Relaxed surfaces of SnSb2Te4 (P2/m)

Miller indices refer to the conventional cell with roughly a = 7.5 Å, b = 4.3 Å, c = 7.6 Å, beta = 109.0°. A slab's termination, or an adsorbate's site, needn't be the most stable one. Unless it was free, the lattice is the bulk crystal's, which may come from another functional.

A (001) slab (8 Sb, 4 Sn and 16 Te atoms), relaxed in r2SCAN+rVV10 with the first 10 atoms held:
28
Lattice="7.4824 0 0 0 8.6986 0 0 0 28.6413" pbc="T T F"
Te 0.083 0 12.505
Te 3.753 2.175 12.541
Te 0.083 4.349 12.505
Te 3.753 6.524 12.541
Sn 5.081 0 14.321
Sn 5.081 4.349 14.321
Te 2.596 0 16.136
Te 6.408 2.175 16.101
Te 2.596 4.349 16.136
Te 6.408 6.524 16.101
Sn 7.458 0 7.391
Te 5.037 0 8.907
Te 1.283 2.169 8.922
Te 1.283 6.53 8.922
Te 5.06 4.349 8.992
Sb 2.363 0 10.669
Sb 2.788 4.349 10.742
Sb 6.3 2.215 10.759
Sb 6.3 6.483 10.759
Sb 7.373 0 17.899
Sb 3.862 2.134 17.882
Sb 3.862 6.565 17.882
Sb 0.316 4.349 17.972
Te 5.101 0 19.65
Te 1.396 2.181 19.719
Te 5.124 4.349 19.734
Te 1.396 6.518 19.719
Sn 2.704 4.349 21.25

A (001) slab (4 Sb, 2 Sn and 8 Te atoms), relaxed in r2SCAN+rVV10 with the first 7 atoms held:
14
Lattice="4.3493 0 0 0 7.4824 0 0 0 26.8615" pbc="T T F"
Sb 0 2.54 10.73
Sb 2.175 6.282 10.73
Te 0 0.083 12.505
Te 2.175 3.753 12.541
Sn 0 5.081 14.321
Te 0 2.596 16.136
Te 2.175 6.408 16.101
Sn 0 7.413 7.246
Te 2.175 1.313 8.701
Te 0 5.04 8.849
Sb 2.175 3.866 17.868
Sb 0 0.063 18.266
Te 2.175 1.387 19.743
Te 0 5.102 19.708

A (100) slab (8 Sb, 4 Sn and 16 Te atoms), relaxed in r2SCAN+rVV10 with the first 10 atoms held:
28
Lattice="7.5717 0 0 0 8.6986 0 0 0 28.4721" pbc="T T F"
Te 2.51 0 12.469
Te 6.305 2.175 12.511
Te 2.51 4.349 12.469
Te 6.305 6.524 12.511
Sb 4.973 0 14.236
Sb 4.973 4.349 14.236
Te 7.435 0 16.003
Te 3.64 2.175 15.961
Te 7.435 4.349 16.003
Te 3.64 6.524 15.961
Sb 2.583 0 7.52
Te 1.339 2.197 8.846
Te 1.339 6.501 8.846
Te 5.031 0 8.859
Te 4.987 4.349 8.936
Sn 0.177 0 10.642
Sn 7.313 4.349 10.624
Sb 3.785 2.239 10.729
Sb 3.785 6.459 10.729
Sb 6.161 2.11 17.743
Sb 6.161 6.589 17.743
Sn 2.632 0 17.848
Sn 2.197 4.349 17.83
Te 4.958 0 19.536
Te 1.034 2.152 19.626
Te 4.914 4.349 19.613
Te 1.034 6.547 19.626
Sb 7.362 4.349 20.952

A (10-1) slab (6 Sb, 3 Sn and 12 Te atoms), relaxed in r2SCAN+rVV10 with the first 7 atoms held:
21
Lattice="4.3493 0 0 0 8.7963 0 0 0 29.6289" pbc="T T F"
Te 2.175 6.694 13.248
Sb 0 0.076 13.304
Sn 0 4.475 13.304
Te 2.175 2.255 13.359
Te 0 0.106 16.334
Te 0 4.522 16.381
Sb 2.175 6.712 16.358
Te 2.175 6.562 6.843
Te 2.175 2.169 7.105
Sn 0 0.11 7.276
Sb 0 4.659 7.28
Te 0 4.48 10.103
Te 0 0.039 10.169
Sb 2.175 2.222 10.178
Te 2.175 2.427 19.43
Te 2.175 6.786 19.426
Sn 0 0.19 19.593
Sb 0 4.679 19.657
Sb 2.175 2.359 22.321
Te 0 4.607 22.443
Te 0 0.226 22.461

A (111) slab (8 Sb, 4 Sn and 16 Te atoms), relaxed in r2SCAN+rVV10 with the first 14 atoms held:
28
Lattice="8.6547 0 0 0.1092 8.7313 0 0 0 23.5871" pbc="T T F"
Sn 0 0 10.247
Sb 0.055 4.366 10.247
Sb 4.382 4.366 10.247
Te 2.258 6.528 10.241
Te 6.524 6.577 10.232
Te 2.24 2.154 10.262
Te 6.506 2.204 10.253
Te 4.321 0.065 13.346
Sb 2.196 2.226 13.34
Sb 6.524 2.226 13.34
Te 0.072 4.388 13.334
Te 4.338 4.438 13.325
Sn 6.578 6.592 13.34
Te 0.055 0.015 13.355
Te 8.674 4.367 7.208
Te 4.375 8.708 7.198
Te 8.621 0.02 7.291
Sn 2.039 2.35 7.303
Te 4.434 4.344 7.326
Sb 2.232 6.598 7.376
Sb 6.332 6.769 7.36
Sb 0.356 8.554 16.227
Sb 4.455 8.726 16.212
Te 2.144 2.248 16.262
Sn 4.54 4.242 16.284
Te 6.612 6.572 16.296
Te 6.559 2.225 16.379
Te 2.313 6.615 16.389
